Relaxed surfaces of Y2Zr2N3 (R-3m)

Miller indices refer to the conventional cell with roughly a = 3.4 Å, c = 32.0 Å. A slab's termination, or an adsorbate's site, needn't be the most stable one. Unless it was free, the lattice is the bulk crystal's, which may come from another functional.

A (10-17) slab (15 N, 10 Y and 10 Zr atoms, net moment 2.2 μB), relaxed in r2SCAN:
35
Lattice="3.3682 0 0 -1.6841 12.8697 0 0 0 25.7994" pbc="T T F"
N 1.683 0.065 7.89
Y -0.001 1.906 7.895
N 1.683 3.589 7.937
Zr 1.683 11.561 7.874
Y 0 5.25 8.041
N 1.684 7.165 8.167
Zr 0 8.583 8.363
Zr 1.683 0.134 10.204
N -0.001 1.691 10.237
Y 1.684 3.418 10.355
N 0 5.148 10.352
Y 1.684 6.813 10.548
N 0 8.614 10.516
Zr 1.685 10.246 10.693
Zr -0.001 1.658 12.624
N 1.684 3.218 12.773
Y 0 4.955 12.845
N 1.684 6.699 12.9
Y 0 8.444 12.954
N 1.684 10.18 13.026
Zr 0.001 11.741 13.175
Zr 1.683 3.152 15.107
N 0 4.784 15.284
Y 1.684 6.586 15.251
N 0 8.25 15.447
Y 1.684 9.98 15.444
Zr 0.001 0.394 15.595
N 0.001 11.707 15.562
Zr 0 4.815 17.436
N 1.684 6.233 17.632
Y 0 8.148 17.758
N 0.001 0.464 17.909
Zr 1.685 1.837 17.925
N 1.685 9.81 17.862
Y 0.001 11.493 17.905

A (1 0 -1 10) slab (15 N, 10 Y and 10 Zr atoms, net moment 2.9 μB), relaxed in r2SCAN:
35
Lattice="3.3682 0 0 0 14.6235 0 0 0 25.1323" pbc="T T F"
N 1.684 1.651 7.827
Zr 0 3.056 7.846
Y 0 14.319 8.034
N 1.684 12.667 8.196
Y 0 10.989 8.431
N 1.684 9.159 8.712
Zr 0 7.785 8.897
N 0 3.444 9.896
Zr 1.684 5.099 9.919
Y 1.684 1.655 10.247
N 0 14.604 10.317
Y 1.684 12.879 10.617
N 0 11.157 10.764
Zr 1.684 9.602 10.992
Zr 0 7.008 11.985
N 1.684 5.402 12.103
Y 0 3.669 12.345
N 1.684 1.939 12.566
Y 0 0.21 12.787
N 1.684 13.1 13.029
Zr 0 11.494 13.147
Zr 1.684 8.901 14.14
N 0 7.346 14.368
Y 1.684 5.624 14.515
N 0 3.898 14.815
Y 1.684 2.224 14.885
N 0 0.435 15.236
Zr 1.684 13.404 15.213
Zr 0 10.718 16.235
N 1.684 9.343 16.421
Y 0 7.513 16.701
N 1.684 5.836 16.936
Y 0 4.183 17.098
Zr 0 0.823 17.286
N 1.684 2.228 17.305

A (1 0 -1 16) slab (21 N, 14 Y and 14 Zr atoms, net moment 2.2 μB), relaxed in r2SCAN:
49
Lattice="3.3682 0 0 0 19.0087 0 0 0 26.5352" pbc="T T F"
Y 0 13.083 7.632
N 0 5.764 8.161
N 1.684 11.652 8.191
Zr 1.684 0.076 8.44
Zr 1.684 4.653 8.38
N 0 17.695 8.699
Y 0 10.034 8.863
Y 1.684 15.834 9.221
N 1.684 8.5 9.61
N 0 14.158 9.65
Zr 0 6.976 9.855
Zr 0 2.366 10.072
N 1.684 0.789 10.404
Y 1.684 12.504 10.463
N 0 10.83 11.06
Y 0 18.146 11.061
N 1.684 16.498 11.453
Zr 1.684 9.375 11.624
Zr 1.684 4.725 11.68
N 0 3.218 12.112
Y 0 14.888 12.092
Y 1.684 1.555 12.717
N 1.684 13.256 12.74
Zr 0 11.76 13.199
Zr 0 7.07 13.337
N 0 18.919 13.268
N 1.684 5.573 13.795
Y 1.684 17.274 13.819
Y 0 3.941 14.444
N 0 15.611 14.423
Zr 1.684 9.454 14.911
Zr 1.684 14.104 14.855
N 1.684 2.331 15.082
Y 0 0.683 15.475
N 0 7.999 15.475
Y 1.684 6.325 16.072
N 1.684 18.04 16.131
Zr 0 16.463 16.463
Zr 0 11.853 16.68
N 0 4.671 16.885
N 1.684 10.329 16.925
Y 1.684 2.996 17.315
Y 0 8.795 17.673
N 0 1.134 17.836
Zr 1.684 18.753 18.095
Zr 1.684 14.176 18.155
N 1.684 7.177 18.345
N 0 13.065 18.374
Y 0 5.746 18.903

A (1 0 -1 19) slab (21 N, 14 Y and 14 Zr atoms, net moment 3.4 μB), relaxed in r2SCAN:
49
Lattice="3.3682 0 0 -1.6841 21.4615 0 0 0 25.6324" pbc="T T F"
Y 0 11.574 7.629
Zr 1.684 17.598 7.957
N 1.684 10.185 8.291
N 0 16.257 8.343
N 0 4.27 8.79
Y 1.684 14.457 8.986
Zr 1.684 3.173 9.107
Y 0 8.622 9.086
Zr 0 20.107 9.398
N 0 12.807 9.557
N 1.684 18.566 9.879
N 1.684 7.143 9.963
Zr 0 5.641 10.346
Y 1.684 11.213 10.491
Y 0 16.929 10.648
Zr 0 0.983 10.98
N 0 9.594 11.213
N 1.684 15.3 11.153
N 0 20.993 11.448
Zr 1.684 8.203 11.874
Y 0 13.744 11.891
Y 1.684 19.4 12.147
Zr 1.684 3.48 12.342
N 1.684 12.166 12.687
N 0 17.814 12.816
N 0 2.001 12.945
Zr 0 10.686 13.291
Y 1.684 16.227 13.485
Y 1.684 0.422 13.741
Zr 0 5.963 13.759
N 0 14.635 14.184
N 1.684 4.573 14.419
N 1.684 20.328 14.479
Zr 1.684 13.183 14.652
Y 0 18.699 14.985
Y 0 2.953 15.141
Zr 1.684 8.525 15.287
N 0 7.023 15.669
N 1.684 17.062 15.753
N 1.684 1.359 16.076
Zr 0 15.521 16.234
Y 1.684 5.544 16.546
Zr 0 10.993 16.526
Y 1.684 21.171 16.646
N 1.684 9.896 16.843
N 0 3.981 17.342
N 0 19.371 17.289
Zr 1.684 18.03 17.675
Y 1.684 2.592 18.003

A (1 0 -1 13) slab (18 N, 12 Y and 12 Zr atoms, net moment 6.4 μB), relaxed in r2SCAN:
42
Lattice="3.3682 0 0 -1.6841 16.7056 0 0 0 27.2517" pbc="T T F"
Zr 0 2.653 7.83
N 1.684 1.286 8.029
Y 1.684 16.097 8.491
N 0 14.482 8.869
Y 1.684 12.852 9.31
Zr 1.684 4.965 9.604
N 0 11.078 9.825
N 0 3.375 9.874
Zr 1.684 9.735 10.18
Y 1.684 1.639 10.422
N 1.684 16.676 10.719
Y 0 15.015 11.236
Zr 0 7.163 11.512
N 1.684 13.321 11.605
N 1.684 5.58 11.717
Zr 0 11.809 12.027
Y 0 3.872 12.249
N 1.684 2.202 12.682
Y 0 0.531 13.136
Zr 1.684 9.355 13.32
N 0 7.777 13.648
N 0 15.55 13.604
Zr 1.684 13.972 13.932
Y 1.684 6.09 14.115
N 0 4.419 14.57
Y 1.684 2.75 15.003
Zr 0 11.518 15.224
N 0 1.041 15.535
N 1.684 10.006 15.647
Zr 0 16.164 15.739
Y 0 8.312 16.015
N 1.684 6.651 16.533
Y 0 4.982 16.83
Zr 1.684 13.592 17.071
N 1.684 3.246 17.378
N 0 12.249 17.426
Zr 0 1.656 17.648
Y 1.684 10.474 17.942
N 0 8.845 18.383
Y 1.684 7.23 18.76
N 0 5.336 19.222
Zr 1.684 3.969 19.421

A (0001) slab (3 N, 2 Y and 2 Zr atoms, net moment 2.7 μB), relaxed in r2SCAN:
7
Lattice="3.3682 0 0 -1.6841 2.917 0 0 0 23.5339" pbc="T T F"
Zr 0 0 7.681
N 0 1.945 8.851
Y 1.684 0.972 10.359
N 0 0 11.767
Y 0 1.945 13.174
N 1.684 0.972 14.683
Zr 0 0 15.853

A (1 0 -1 25) slab (27 N, 18 Y and 18 Zr atoms, net moment 17.2 μB), relaxed in r2SCAN:
63
Lattice="3.3682 0 0 -1.6841 26.6493 0 0 0 29.9839" pbc="T T F"
Zr 0 1.677 7.892
N 1.684 0.422 8.474
Zr 1.684 4.358 8.955
Y 1.684 25.412 9.45
N 0 2.947 9.652
Zr 0 6.968 10.097
N 0 23.98 10.275
Y 1.684 1.459 10.672
N 1.684 5.606 10.802
Zr 1.684 9.629 11.246
Y 1.684 22.549 11.158
N 1.684 26.604 11.426
Y 0 4.119 11.787
N 0 8.275 11.942
N 0 20.993 12.115
Zr 0 12.319 12.41
Y 0 25.171 12.385
N 1.684 2.644 12.693
Zr 1.684 19.798 12.823
Y 1.684 6.774 12.937
N 1.684 10.955 13.083
N 1.684 23.658 13.238
Y 0 1.176 13.596
Zr 1.684 15.049 13.569
N 0 5.31 13.851
Y 0 9.446 14.086
Zr 0 22.306 14.053
N 0 13.635 14.238
N 0 26.354 14.548
Y 1.684 3.843 14.746
Zr 0 17.719 14.791
N 1.684 7.982 14.992
Y 1.684 12.121 15.238
Zr 1.684 24.894 15.193
N 1.684 16.26 15.436
N 0 2.329 15.746
Y 0 6.518 15.898
Zr 1.684 20.307 15.931
N 0 10.654 16.133
Zr 1.684 0.915 16.415
Y 0 14.788 16.388
N 0 18.955 16.746
N 1.684 5.009 16.901
Y 1.684 9.19 17.047
Zr 0 22.816 17.16
N 1.684 13.32 17.291
Zr 0 3.645 17.574
Y 1.684 17.442 17.599
N 1.684 21.62 17.869
N 0 7.689 18.042
Y 0 11.845 18.197
N 0 16.009 18.558
Zr 1.684 6.336 18.738
Y 0 20.064 18.826
N 1.684 10.359 19.182
Y 1.684 14.506 19.311
N 1.684 18.634 19.709
Zr 0 8.997 19.887
N 0 13.017 20.332
Y 0 17.202 20.534
Zr 1.684 11.606 21.029
N 1.684 15.542 21.51
Zr 0 14.287 22.092

A (1 0 -1 16) slab (21 N, 14 Y and 14 Zr atoms, net moment 7.2 μB), relaxed in r2SCAN:
49
Lattice="3.3682 0 0 0 19.0087 0 0 0 28.7433" pbc="T T F"
Zr 0 2.335 7.885
N 1.684 1.005 8.155
Y 0 18.152 8.832
Zr 1.684 4.778 9.385
N 1.684 16.609 9.358
N 0 3.246 9.797
Y 0 15.016 9.968
Y 1.684 1.58 10.535
N 1.684 13.32 10.647
Zr 0 7.171 11.028
N 0 18.97 10.989
Zr 0 12.011 11.137
N 1.684 5.68 11.435
Y 1.684 17.364 11.67
Y 0 4.013 12.116
N 0 15.724 12.199
N 1.684 2.381 12.722
Zr 1.684 9.593 12.711
Zr 1.684 14.26 12.765
N 0 8.04 13.061
Y 0 0.769 13.332
Y 1.684 6.383 13.773
N 1.684 18.147 13.973
Zr 0 11.953 14.294
N 0 4.775 14.372
Zr 0 16.605 14.449
N 1.684 10.411 14.77
Y 1.684 3.166 14.971
Y 0 8.78 15.411
N 0 1.509 15.682
N 1.684 7.168 16.021
Zr 1.684 14.298 15.978
Zr 1.684 18.965 16.032
N 0 12.834 16.545
Y 0 5.536 16.627
Y 1.684 11.194 17.073
N 1.684 3.869 17.308
Zr 0 16.547 17.607
Zr 0 2.378 17.715
N 0 9.588 17.754
N 1.684 15.237 18.097
Y 1.684 7.969 18.208
Y 0 13.542 18.775
N 0 6.304 18.946
Zr 1.684 4.772 19.358
N 1.684 11.948 19.385
Y 0 10.406 19.911
N 1.684 8.544 20.588
Zr 0 7.215 20.859

A (1 0 -1 19) slab (21 N, 14 Y and 14 Zr atoms, net moment 9.7 μB), relaxed in r2SCAN:
49
Lattice="3.3682 0 0 -1.6841 21.4615 0 0 0 28.326" pbc="T T F"
Zr 0 2.068 7.858
N 1.684 0.75 8.293
Y 1.684 20.45 9.084
Zr 1.684 4.614 9.199
N 0 3.132 9.741
N 0 18.936 9.753
Y 1.684 17.416 10.485
Y 1.684 1.54 10.586
Zr 0 7.1 10.641
N 1.684 5.671 11.174
N 1.684 21.418 11.178
N 0 15.766 11.27
Zr 1.684 14.505 11.85
Y 0 4.07 11.984
Y 0 19.888 11.975
Zr 1.684 9.679 12.101
N 0 8.205 12.603
N 1.684 2.498 12.723
N 1.684 18.299 12.671
Zr 0 16.861 13.345
Y 1.684 6.585 13.434
Y 0 0.938 13.457
Zr 0 12.19 13.575
N 1.684 10.683 14.086
N 0 5.022 14.163
N 0 20.822 14.24
Zr 1.684 19.315 14.751
Y 1.684 3.459 14.892
Y 0 9.106 14.869
Zr 1.684 14.644 14.981
N 1.684 7.546 15.603
N 0 1.838 15.723
N 0 13.207 15.655
Zr 1.684 0.364 16.225
Y 0 5.974 16.342
Y 1.684 11.617 16.351
Zr 0 17.001 16.476
N 0 10.087 17.148
N 1.684 15.74 17.056
N 1.684 4.373 17.152
Zr 0 2.943 17.685
Y 1.684 8.504 17.74
Y 0 14.09 17.841
N 0 6.912 18.585
N 1.684 12.569 18.573
Zr 1.684 5.429 19.127
Y 0 11.055 19.242
N 1.684 9.293 20.033
Zr 0 7.976 20.468
